Relaxed crystal structures

Ni3C (R-3c), relaxed in PBEsol:
{"group": "R-3c", "cell": {"a": 4.531, "c": 12.798}, "sites": [["Ni", "18e", 0.3268, 0, 0.25], ["C", "6b", 0, 0, 0]]}

Pd3C (R-3c), relaxed in r2SCAN:
{"group": "R-3c", "cell": {"a": 5.067, "c": 14.208}, "sites": [["Pd", "18e", 0.3341, 0, 0.25], ["C", "6b", 0, 0, 0]]}
